Relaxed structures from a DFT study of HNEt2 adsorbed on amorphous Al2O3 with 7.2 OH per nm²

They can include metastable forms and reference structures, such as a clean host or a free molecule. Learned potentials proposed many of the starting structures, and made any amorphous part.

A slab (Al36C4H25NO61), relaxed in r2SCAN+rVV10 with the first 52 atoms held:
127
Lattice="10.3634 0 0 -0.0736 10.699 0 0 0 33" pbc="T T F"
H 0.559 4.656 5
H 9.607 0.713 5.199
H 5.632 10.403 5.731
O 0.467 5.129 5.829
O 9.748 10.666 5.761
H 9.216 6.821 6.071
O 5.081 10.394 6.52
H 5.85 3.325 6.611
H 1.074 0.032 6.696
O 8.667 6.339 6.703
O 9.895 2.857 6.856
O 7.309 9.059 6.923
O 7.394 1.112 7.008
O 5.21 2.731 7.013
O 2.407 3.369 7.13
Al 9.449 4.684 7.081
Al 1.776 5.05 7.104
O 2.843 6.349 7.106
Al 8.641 10.293 7.097
O 1.708 0.529 7.281
Al 1.059 2.227 7.485
Al 5.694 1.061 7.626
O 7.882 4.029 7.639
O 9.609 8.793 7.656
Al 5.698 9.097 7.78
Al 8.473 2.212 7.85
Al 8.071 7.673 7.858
O 3.776 9.044 8.201
Al 3.864 3.176 8.336
O 0.419 4.942 8.326
O 9.387 0.712 8.424
Al 3.141 7.388 8.432
O 4.031 1.361 8.509
O 6.329 7.542 8.528
Al 2.936 10.63 8.5
O 5.972 10.427 8.972
Al 6.879 4.149 9.114
O 0.801 2.328 9.245
O 5.134 4.168 9.174
Al 10.305 8.272 9.16
O 1.593 7.613 9.329
O 9.011 7.104 9.36
O 7.605 2.534 9.503
O 2.728 4.054 9.619
Al 0.226 0.58 9.739
O 4.096 6.629 9.674
Al 0.954 4.024 9.782
O 1.936 10.629 9.955
O 7.274 5.504 10.122
Al 5.875 6.843 10.183
O 9.971 9.604 10.252
Al 4.009 4.947 10.604
Al 5.899 10.125 10.646
Al 8.887 5.938 10.716
O 10.038 4.534 10.947
Al 8.038 1.822 11.084
Al 1.993 7.264 11.076
O 9.756 1.323 11.216
O 6.37 8.446 11.204
O 4.394 10.538 11.502
O 6.887 0.581 11.577
O 2.474 5.644 11.563
O 5.235 5.971 11.614
O 0.27 7.423 11.65
Al 2.558 10.393 11.684
O 4.534 3.553 11.754
Al 10.096 9.123 11.898
O 2.75 8.528 12.052
O 7.711 3.134 12.208
O 2.313 1.429 12.335
O 8.595 5.94 12.523
O 0.892 10.218 12.528
Al 0.41 1.196 12.714
Al 3.507 2.592 12.832
Al 6.047 3.34 12.754
Al 9.552 4.351 12.811
Al 7.06 8.46 12.889
Al 5.348 0.23 13.042
O 8.807 8.642 12.956
Al 2.247 5.34 13.301
Al 5.146 6.125 13.314
O 0.252 2.904 13.368
Al 9.946 6.997 13.407
O 5.097 1.915 13.502
O 0.524 5.468 13.52
H 1.182 3.258 13.656
O 2.625 3.73 13.803
O 6.613 9.973 13.78
O 9.425 0.882 13.937
O 6.034 4.691 13.892
O 3.495 6.543 13.868
O 6.461 7.147 13.884
Al 2.857 8.314 13.915
O 3.884 9.982 13.91
O 1 8.01 14.134
O 8.643 4.135 14.427
Al 7.574 5.617 14.444
Al 8.047 10.624 14.624
Al 9.19 2.488 14.858
O 8.932 6.824 14.923
H 3.893 10.057 14.879
H 0.834 8.303 15.037
O 7.626 1.535 15.35
H 8.691 7.698 15.299
O 3.027 8.573 15.684
H 6.849 1.811 15.837
H 5.277 3.596 15.796
O 8.461 9.417 15.819
H 4.965 6.109 16.014
O 10.103 2.429 16.322
H 2.951 7.816 16.263
H 0.52 2.974 16.418
N 6.978 5.684 16.436
H 9.041 9.708 16.525
H 9.775 5.329 16.626
H 7.18 6.666 16.627
C 5.05 4.08 16.745
C 5.524 5.521 16.744
H 3.966 4.062 16.864
H 7.83 3.862 17.066
C 7.805 4.899 17.403
H 5.482 3.51 17.569
C 9.219 5.415 17.556
H 5.336 5.97 17.727
H 9.226 6.464 17.867
H 9.72 4.826 18.324
H 7.296 4.92 18.374

A slab (Al36C4H25NO61), relaxed in r2SCAN+rVV10 with the first 52 atoms held:
127
Lattice="10.3634 0 0 -0.0736 10.699 0 0 0 33" pbc="T T F"
H 0.559 4.656 5
H 9.607 0.713 5.199
H 5.632 10.403 5.731
O 0.467 5.129 5.829
O 9.748 10.666 5.761
H 9.216 6.821 6.071
O 5.081 10.394 6.52
H 5.85 3.325 6.611
H 1.074 0.032 6.696
O 8.667 6.339 6.703
O 9.895 2.857 6.856
O 7.309 9.059 6.923
O 7.394 1.112 7.008
O 5.21 2.731 7.013
O 2.407 3.369 7.13
Al 9.449 4.684 7.081
Al 1.776 5.05 7.104
O 2.843 6.349 7.106
Al 8.641 10.293 7.097
O 1.708 0.529 7.281
Al 1.059 2.227 7.485
Al 5.694 1.061 7.626
O 7.882 4.029 7.639
O 9.609 8.793 7.656
Al 5.698 9.097 7.78
Al 8.473 2.212 7.85
Al 8.071 7.673 7.858
O 3.776 9.044 8.201
Al 3.864 3.176 8.336
O 0.419 4.942 8.326
O 9.387 0.712 8.424
Al 3.141 7.388 8.432
O 4.031 1.361 8.509
O 6.329 7.542 8.528
Al 2.936 10.63 8.5
O 5.972 10.427 8.972
Al 6.879 4.149 9.114
O 0.801 2.328 9.245
O 5.134 4.168 9.174
Al 10.305 8.272 9.16
O 1.593 7.613 9.329
O 9.011 7.104 9.36
O 7.605 2.534 9.503
O 2.728 4.054 9.619
Al 0.226 0.58 9.739
O 4.096 6.629 9.674
Al 0.954 4.024 9.782
O 1.936 10.629 9.955
O 7.274 5.504 10.122
Al 5.875 6.843 10.183
O 9.971 9.604 10.252
Al 4.009 4.947 10.604
Al 5.899 10.12 10.643
Al 8.886 5.941 10.72
O 10.043 4.541 10.95
Al 8.034 1.819 11.083
Al 1.993 7.265 11.079
O 9.755 1.324 11.218
O 6.371 8.444 11.203
O 4.395 10.542 11.496
O 6.889 0.571 11.576
O 2.478 5.645 11.567
O 5.238 5.963 11.614
O 4.525 3.543 11.747
O 0.272 7.425 11.654
Al 2.56 10.395 11.684
Al 10.101 9.124 11.898
O 2.751 8.531 12.051
O 7.687 3.13 12.192
O 2.321 1.43 12.343
O 8.602 5.946 12.53
O 0.894 10.223 12.524
Al 0.414 1.201 12.716
Al 6.037 3.358 12.736
Al 3.512 2.593 12.843
Al 9.584 4.366 12.814
Al 7.067 8.469 12.886
Al 5.356 0.232 13.031
O 8.813 8.647 12.961
Al 2.257 5.347 13.308
Al 5.144 6.13 13.315
O 0.269 2.913 13.36
Al 9.95 7.012 13.426
O 5.115 1.919 13.512
O 0.536 5.484 13.526
H 1.195 3.261 13.657
O 2.642 3.74 13.813
O 6.619 9.979 13.778
O 9.441 0.891 13.947
O 6.014 4.688 13.898
O 3.498 6.556 13.868
O 6.472 7.145 13.864
Al 2.859 8.324 13.918
O 3.894 9.989 13.903
O 1.001 8.029 14.142
O 8.64 4.13 14.391
Al 7.586 5.631 14.416
Al 8.053 10.634 14.625
Al 9.164 2.493 14.855
O 8.933 6.816 14.94
H 3.909 10.059 14.873
H 0.815 8.368 15.025
H 6.678 1.864 15.313
H 8.678 7.673 15.342
O 7.583 1.546 15.35
O 3.045 8.591 15.682
O 8.491 9.436 15.811
H 4.33 4.67 15.972
H 5.558 6.886 16.13
O 10.034 2.464 16.343
H 6.727 4.357 16.273
N 6.989 5.339 16.349
H 2.948 7.841 16.266
H 0.514 2.909 16.417
H 8.973 9.742 16.582
H 8.996 5.011 16.829
C 5.762 6.064 16.819
C 4.566 5.138 16.93
C 8.107 5.388 17.334
H 3.683 5.692 17.255
H 8.28 6.439 17.566
H 4.75 4.349 17.665
H 5.985 6.514 17.788
H 7.721 3.511 18.317
C 7.826 4.567 18.577
H 6.924 4.895 19.098
H 8.661 4.647 19.274

A slab (Al36C4H25NO61), relaxed in r2SCAN+rVV10 with the first 52 atoms held:
127
Lattice="10.3634 0 0 -0.0736 10.699 0 0 0 33" pbc="T T F"
H 0.559 4.656 5
H 9.607 0.713 5.199
H 5.632 10.403 5.731
O 0.467 5.129 5.829
O 9.748 10.666 5.761
H 9.216 6.821 6.071
O 5.081 10.394 6.52
H 5.85 3.325 6.611
H 1.074 0.032 6.696
O 8.667 6.339 6.703
O 9.895 2.857 6.856
O 7.309 9.059 6.923
O 7.394 1.112 7.008
O 5.21 2.731 7.013
O 2.407 3.369 7.13
Al 9.449 4.684 7.081
Al 1.776 5.05 7.104
O 2.843 6.349 7.106
Al 8.641 10.293 7.097
O 1.708 0.529 7.281
Al 1.059 2.227 7.485
Al 5.694 1.061 7.626
O 7.882 4.029 7.639
O 9.609 8.793 7.656
Al 5.698 9.097 7.78
Al 8.473 2.212 7.85
Al 8.071 7.673 7.858
O 3.776 9.044 8.201
Al 3.864 3.176 8.336
O 0.419 4.942 8.326
O 9.387 0.712 8.424
Al 3.141 7.388 8.432
O 4.031 1.361 8.509
O 6.329 7.542 8.528
Al 2.936 10.63 8.5
O 5.972 10.427 8.972
Al 6.879 4.149 9.114
O 0.801 2.328 9.245
O 5.134 4.168 9.174
Al 10.305 8.272 9.16
O 1.593 7.613 9.329
O 9.011 7.104 9.36
O 7.605 2.534 9.503
O 2.728 4.054 9.619
Al 0.226 0.58 9.739
O 4.096 6.629 9.674
Al 0.954 4.024 9.782
O 1.936 10.629 9.955
O 7.274 5.504 10.122
Al 5.875 6.843 10.183
O 9.971 9.604 10.252
Al 4.009 4.947 10.604
Al 5.898 10.121 10.645
Al 8.886 5.94 10.721
O 10.041 4.539 10.951
Al 8.03 1.82 11.085
Al 1.992 7.264 11.077
O 9.754 1.327 11.212
O 6.375 8.445 11.203
O 4.395 10.535 11.502
O 6.89 0.568 11.58
O 2.475 5.645 11.565
O 5.236 5.972 11.613
O 0.268 7.423 11.655
Al 2.56 10.393 11.683
O 4.527 3.556 11.754
Al 10.098 9.124 11.898
O 2.748 8.529 12.052
O 7.687 3.128 12.199
O 2.313 1.43 12.328
O 8.6 5.94 12.535
O 0.891 10.221 12.528
Al 0.413 1.202 12.704
Al 3.507 2.59 12.829
Al 6.036 3.338 12.761
Al 9.581 4.357 12.814
Al 7.067 8.469 12.886
Al 5.357 0.231 13.04
O 8.813 8.646 12.966
Al 2.256 5.344 13.304
Al 5.149 6.125 13.313
O 0.272 2.906 13.368
Al 9.953 7.007 13.425
O 5.089 1.911 13.494
O 0.535 5.478 13.524
H 1.208 3.258 13.655
O 2.629 3.731 13.806
O 6.623 9.976 13.788
O 9.421 0.896 13.921
O 6.019 4.689 13.899
O 3.501 6.548 13.869
O 6.476 7.144 13.863
Al 2.862 8.317 13.915
O 3.893 9.978 13.909
O 1.006 8.02 14.141
O 8.649 4.123 14.4
Al 7.594 5.627 14.403
Al 8.067 10.618 14.627
Al 9.203 2.49 14.856
O 8.941 6.809 14.943
H 3.908 10.053 14.877
H 0.844 8.309 15.047
H 8.68 7.667 15.34
O 7.643 1.526 15.374
O 3.036 8.57 15.687
O 8.492 9.425 15.825
H 4.312 4.705 16.021
H 7.04 1.68 16.099
H 5.574 6.905 16.116
H 6.69 4.37 16.233
H 2.982 7.797 16.248
O 10.095 2.469 16.335
N 6.985 5.339 16.34
H 0.541 2.973 16.409
H 9.076 9.716 16.528
H 8.978 4.944 16.818
C 5.779 6.093 16.817
C 4.567 5.19 16.966
C 8.1 5.343 17.325
H 3.7 5.769 17.288
H 8.305 6.387 17.566
H 4.744 4.415 17.717
H 6.027 6.557 17.773
H 7.651 3.476 18.306
C 7.796 4.528 18.566
H 6.908 4.884 19.093
H 8.637 4.571 19.259

A slab (Al36C4H25NO61), relaxed in r2SCAN+rVV10 with the first 52 atoms held:
127
Lattice="10.3634 0 0 -0.0736 10.699 0 0 0 33" pbc="T T F"
H 0.559 4.656 5
H 9.607 0.713 5.199
H 5.632 10.403 5.731
O 0.467 5.129 5.829
O 9.748 10.666 5.761
H 9.216 6.821 6.071
O 5.081 10.394 6.52
H 5.85 3.325 6.611
H 1.074 0.032 6.696
O 8.667 6.339 6.703
O 9.895 2.857 6.856
O 7.309 9.059 6.923
O 7.394 1.112 7.008
O 5.21 2.731 7.013
O 2.407 3.369 7.13
Al 9.449 4.684 7.081
Al 1.776 5.05 7.104
O 2.843 6.349 7.106
Al 8.641 10.293 7.097
O 1.708 0.529 7.281
Al 1.059 2.227 7.485
Al 5.694 1.061 7.626
O 7.882 4.029 7.639
O 9.609 8.793 7.656
Al 5.698 9.097 7.78
Al 8.473 2.212 7.85
Al 8.071 7.673 7.858
O 3.776 9.044 8.201
Al 3.864 3.176 8.336
O 0.419 4.942 8.326
O 9.387 0.712 8.424
Al 3.141 7.388 8.432
O 4.031 1.361 8.509
O 6.329 7.542 8.528
Al 2.936 10.63 8.5
O 5.972 10.427 8.972
Al 6.879 4.149 9.114
O 0.801 2.328 9.245
O 5.134 4.168 9.174
Al 10.305 8.272 9.16
O 1.593 7.613 9.329
O 9.011 7.104 9.36
O 7.605 2.534 9.503
O 2.728 4.054 9.619
Al 0.226 0.58 9.739
O 4.096 6.629 9.674
Al 0.954 4.024 9.782
O 1.936 10.629 9.955
O 7.274 5.504 10.122
Al 5.875 6.843 10.183
O 9.971 9.604 10.252
Al 4.009 4.947 10.604
Al 5.899 10.126 10.646
Al 8.886 5.937 10.72
O 10.039 4.536 10.951
Al 8.036 1.821 11.085
Al 1.993 7.264 11.077
O 9.758 1.329 11.209
O 6.377 8.448 11.199
O 4.398 10.533 11.51
O 6.894 0.571 11.579
O 2.475 5.645 11.562
O 5.233 5.974 11.611
O 4.532 3.554 11.75
O 0.269 7.421 11.655
Al 2.56 10.393 11.683
Al 10.1 9.122 11.899
O 2.748 8.53 12.055
O 7.701 3.13 12.205
O 2.315 1.43 12.327
O 8.596 5.937 12.535
O 0.89 10.222 12.53
Al 0.414 1.205 12.702
Al 3.51 2.589 12.826
Al 6.041 3.335 12.758
Al 9.564 4.347 12.819
Al 7.068 8.469 12.879
O 8.815 8.643 12.97
Al 5.358 0.228 13.05
Al 2.252 5.339 13.299
Al 5.146 6.129 13.31
O 0.266 2.906 13.372
Al 9.954 6.995 13.421
O 5.093 1.911 13.492
O 0.531 5.468 13.519
H 1.2 3.26 13.656
O 2.63 3.73 13.798
O 6.63 9.974 13.79
O 9.413 0.902 13.906
O 6.025 4.693 13.883
O 3.498 6.543 13.868
O 6.472 7.149 13.857
Al 2.864 8.313 13.92
O 3.9 9.969 13.921
O 1.006 8.012 14.14
O 8.637 4.123 14.422
Al 7.571 5.624 14.403
Al 8.081 10.608 14.62
Al 9.198 2.485 14.868
O 8.951 6.796 14.949
H 3.917 10.045 14.889
H 0.843 8.298 15.047
H 8.715 7.668 15.326
O 7.659 1.491 15.413
O 3.036 8.556 15.694
H 4.426 4.693 15.788
O 8.534 9.422 15.819
H 6.628 3.556 16.186
H 7.231 1.577 16.264
O 10.104 2.444 16.337
H 2.946 7.783 16.252
H 0.491 3.028 16.444
N 7.011 5.582 16.383
H 5.424 6.942 16.543
H 7.003 7.673 16.48
H 9.143 9.718 16.498
C 4.779 4.441 16.786
C 6.292 4.355 16.845
H 7.958 5.51 16.757
C 6.444 6.848 16.919
H 4.366 3.462 17.033
H 4.373 5.158 17.501
H 6.613 4.117 17.864
C 6.492 6.943 18.433
H 7.521 6.862 18.795
H 6.104 7.911 18.753
H 5.9 6.169 18.922

A slab (Al36C4H25NO61), relaxed in r2SCAN+rVV10 with the first 52 atoms held:
127
Lattice="10.3634 0 0 -0.0736 10.699 0 0 0 33" pbc="T T F"
H 0.559 4.656 5
H 9.607 0.713 5.199
H 5.632 10.403 5.731
O 0.467 5.129 5.829
O 9.748 10.666 5.761
H 9.216 6.821 6.071
O 5.081 10.394 6.52
H 5.85 3.325 6.611
H 1.074 0.032 6.696
O 8.667 6.339 6.703
O 9.895 2.857 6.856
O 7.309 9.059 6.923
O 7.394 1.112 7.008
O 5.21 2.731 7.013
O 2.407 3.369 7.13
Al 9.449 4.684 7.081
Al 1.776 5.05 7.104
O 2.843 6.349 7.106
Al 8.641 10.293 7.097
O 1.708 0.529 7.281
Al 1.059 2.227 7.485
Al 5.694 1.061 7.626
O 7.882 4.029 7.639
O 9.609 8.793 7.656
Al 5.698 9.097 7.78
Al 8.473 2.212 7.85
Al 8.071 7.673 7.858
O 3.776 9.044 8.201
Al 3.864 3.176 8.336
O 0.419 4.942 8.326
O 9.387 0.712 8.424
Al 3.141 7.388 8.432
O 4.031 1.361 8.509
O 6.329 7.542 8.528
Al 2.936 10.63 8.5
O 5.972 10.427 8.972
Al 6.879 4.149 9.114
O 0.801 2.328 9.245
O 5.134 4.168 9.174
Al 10.305 8.272 9.16
O 1.593 7.613 9.329
O 9.011 7.104 9.36
O 7.605 2.534 9.503
O 2.728 4.054 9.619
Al 0.226 0.58 9.739
O 4.096 6.629 9.674
Al 0.954 4.024 9.782
O 1.936 10.629 9.955
O 7.274 5.504 10.122
Al 5.875 6.843 10.183
O 9.971 9.604 10.252
Al 4.009 4.947 10.604
Al 5.884 10.119 10.642
Al 8.893 5.935 10.701
O 10.055 4.55 10.949
Al 8.014 1.815 11.087
Al 1.989 7.265 11.084
O 9.739 1.321 11.215
O 6.37 8.449 11.199
O 4.385 10.531 11.501
O 6.88 0.557 11.576
O 2.482 5.648 11.574
O 5.236 5.968 11.622
O 0.267 7.413 11.657
Al 2.549 10.396 11.687
O 4.515 3.562 11.751
Al 10.096 9.117 11.897
O 2.73 8.534 12.067
O 7.632 3.13 12.168
O 2.315 1.419 12.335
O 8.612 5.921 12.513
O 0.875 10.223 12.534
Al 0.388 1.201 12.723
Al 3.496 2.59 12.82
Al 6.012 3.339 12.76
Al 9.675 4.356 12.807
Al 7.067 8.511 12.883
Al 5.354 0.235 13.037
O 8.817 8.598 12.954
O 0.323 2.923 13.293
Al 2.272 5.351 13.318
Al 5.124 6.148 13.324
O 5.077 1.916 13.485
O 0.552 5.51 13.54
Al 9.953 7.033 13.458
H 1.235 3.243 13.642
O 2.674 3.749 13.819
O 6.489 7.142 13.81
O 6.626 10 13.789
O 6.031 4.71 13.919
O 3.49 6.575 13.886
Al 2.84 8.34 13.938
O 3.909 9.972 13.917
O 9.413 0.93 13.954
Al 7.64 5.623 14.095
O 0.971 8.047 14.173
O 8.65 4.13 14.333
Al 8.089 0.003 14.692
Al 9.106 2.503 14.906
O 8.851 6.733 14.947
H 3.946 10.026 14.888
H 0.776 8.457 15.024
H 8.564 7.582 15.343
O 7.591 1.578 15.405
O 2.997 8.62 15.699
H 3.939 1.559 15.761
H 5.203 3.393 15.814
O 8.481 9.42 15.779
H 6.746 1.978 15.853
O 10.14 2.557 16.281
H 2.91 7.871 16.289
H 0.341 3.318 16.411
N 5.496 2.707 16.506
H 8.881 9.663 16.615
C 4.39 1.762 16.734
H 6.329 5.306 16.758
H 5.559 10.684 16.768
H 7.746 4.23 16.867
C 4.859 0.466 17.373
H 3.609 2.227 17.352
C 6.847 4.572 17.384
H 3.952 10.467 17.459
C 5.925 3.413 17.719
H 5.051 3.776 18.28
H 7.163 5.084 18.293
H 5.271 0.631 18.369
H 6.448 2.701 18.362
